Relaxed structures from a DFT study of the aqueous cleavage of the Si-O bond of Si-OH at a corner of the cage Si4O6, whose other corners bear H (a cluster model of SiO2) by HF with H3O⁺; 3 further explicit waters, its parts already together

They can include metastable forms and fragments. Learned potentials proposed many of the starting structures.

The reactants' complex (1 F, 14 H, 11 O and 4 Si atoms, charge +1, singlet), relaxed in B3LYP-D4 in a continuum of water:
30
pbc="F F F"
O 1.206 -0.495 -3.542
Si -0.152 -1.445 -3.648
O -1.42 -0.38 -3.539
Si -1.483 0.643 -2.238
O -0.023 1.43 -2.24
Si 1.364 0.525 -2.248
O 1.215 -0.467 -0.911
Si -0.14 -1.44 -0.8
O -0.169 -2.375 0.482
O -0.183 -2.279 -2.214
O -1.402 -0.363 -0.912
F 0.832 -1.471 2.651
O 2.363 0.074 1.545
O -0.718 0.452 3.065
O -2.706 0.257 1.505
O 1 2.244 2.079
H -0.189 -2.295 -4.827
H -2.636 1.529 -2.226
H 2.589 1.308 -2.245
H 0.199 -2.079 1.371
H -0.134 -0.381 2.952
H 2.154 -0.103 0.593
H 1.784 -0.624 2.079
H 1.944 0.976 1.745
H -1.542 0.358 2.436
H -0.162 1.216 2.733
H -3.321 -0.447 1.765
H -2.356 -0.006 0.628
H 0.714 2.727 1.285
H 1.372 2.913 2.678

The products' complex (1 F, 14 H, 11 O and 4 Si atoms, charge +1, singlet), relaxed in B3LYP-D4 in a continuum of water:
30
pbc="F F F"
O 3.178 0.926 1.484
Si 3.615 -0.645 1.18
O 2.482 -1.554 1.981
Si 0.878 -1.29 1.692
O 0.66 0.339 1.953
Si 1.638 1.42 1.148
O 1.413 1.029 -0.463
Si 1.71 -0.526 -0.898
O -1.131 1.98 -1.751
O 3.238 -0.863 -0.431
O 0.718 -1.45 0.034
F 1.481 -0.772 -2.431
O -1.52 -0.149 -3.394
O -1.98 -1.599 -1.004
O -2.03 1.239 2.329
O -2.648 0.766 -0.119
H 4.993 -0.966 1.512
H -0.033 -2.138 2.443
H 1.357 2.813 1.452
H -0.222 1.92 -1.407
H -2.552 0.737 2.975
H -1.686 -0.781 -2.661
H -2.023 1.334 -0.726
H -1.182 1.28 -2.455
H -1.108 -1.838 -0.638
H -2.546 -2.38 -0.897
H -1.11 0.927 2.433
H -2.408 0.926 0.865
H -2.449 -0.196 -0.361
H -0.733 -0.49 -3.846

An intermediate (1 F, 14 H, 11 O and 4 Si atoms, charge +1, singlet), relaxed in B3LYP-D4 in a continuum of water:
30
pbc="F F F"
O 0.263 -2.057 -1.572
Si -0.325 -0.607 -2.123
O 0.656 -0.192 -3.385
Si 2.287 -0.112 -3.039
O 2.677 -1.653 -2.539
Si 1.879 -2.182 -1.188
O 2.115 -1.036 -0.03
Si 1.563 0.534 -0.221
O 0.814 0.356 1.491
O 0.008 0.478 -0.908
O 2.395 0.821 -1.71
F 2.152 1.916 0.39
O -0.898 -1.666 1.72
O -1.986 1.75 0.338
O -0.501 2.545 2.357
O -3.181 -0.197 1.349
H -1.741 -0.644 -2.459
H 3.079 0.328 -4.181
H 2.264 -3.523 -0.772
H 0.383 1.16 1.889
H -0.035 3.396 2.297
H -0.786 -2.322 1.011
H -0.825 -2.17 2.547
H -1.265 1.323 -0.209
H -1.504 2.174 1.115
H -2.546 0.945 0.741
H -0.907 2.527 3.24
H 0.19 -0.421 1.608
H -3.791 -0.643 0.74
H -2.436 -0.83 1.502

An intermediate (1 F, 14 H, 11 O and 4 Si atoms, charge +1, singlet), relaxed in B3LYP-D4 in a continuum of water:
30
pbc="F F F"
O 3.616 1.719 1.388
Si 3.446 1.588 -0.256
O 2.246 2.679 -0.638
Si 0.789 2.582 0.146
O 1.163 2.613 1.756
Si 2.224 1.424 2.258
O 1.623 0.037 1.674
Si 1.25 -0.317 -0.024
O 0.691 -1.831 0.468
O 2.796 0.113 -0.551
O 0.22 1.057 -0.171
F 0.834 -0.803 -1.611
O -1.629 -1.357 -2.477
O -3.106 -1.064 1.069
O -1.576 -2.759 -0.265
O -2.257 0.543 -0.825
H 4.686 1.841 -0.979
H -0.154 3.62 -0.251
H 2.45 1.462 3.699
H -0.634 -2.447 0.02
H -4.064 -1.218 1.128
H 0.788 -1.966 1.424
H -0.662 -1.187 -2.492
H -1.918 -1.54 -3.386
H -2.813 -0.859 1.974
H -2.641 0.018 -0.05
H -2.215 -2.231 0.309
H -1.699 -2.394 -1.198
H -2.143 -0.129 -1.579
H -1.313 0.806 -0.561
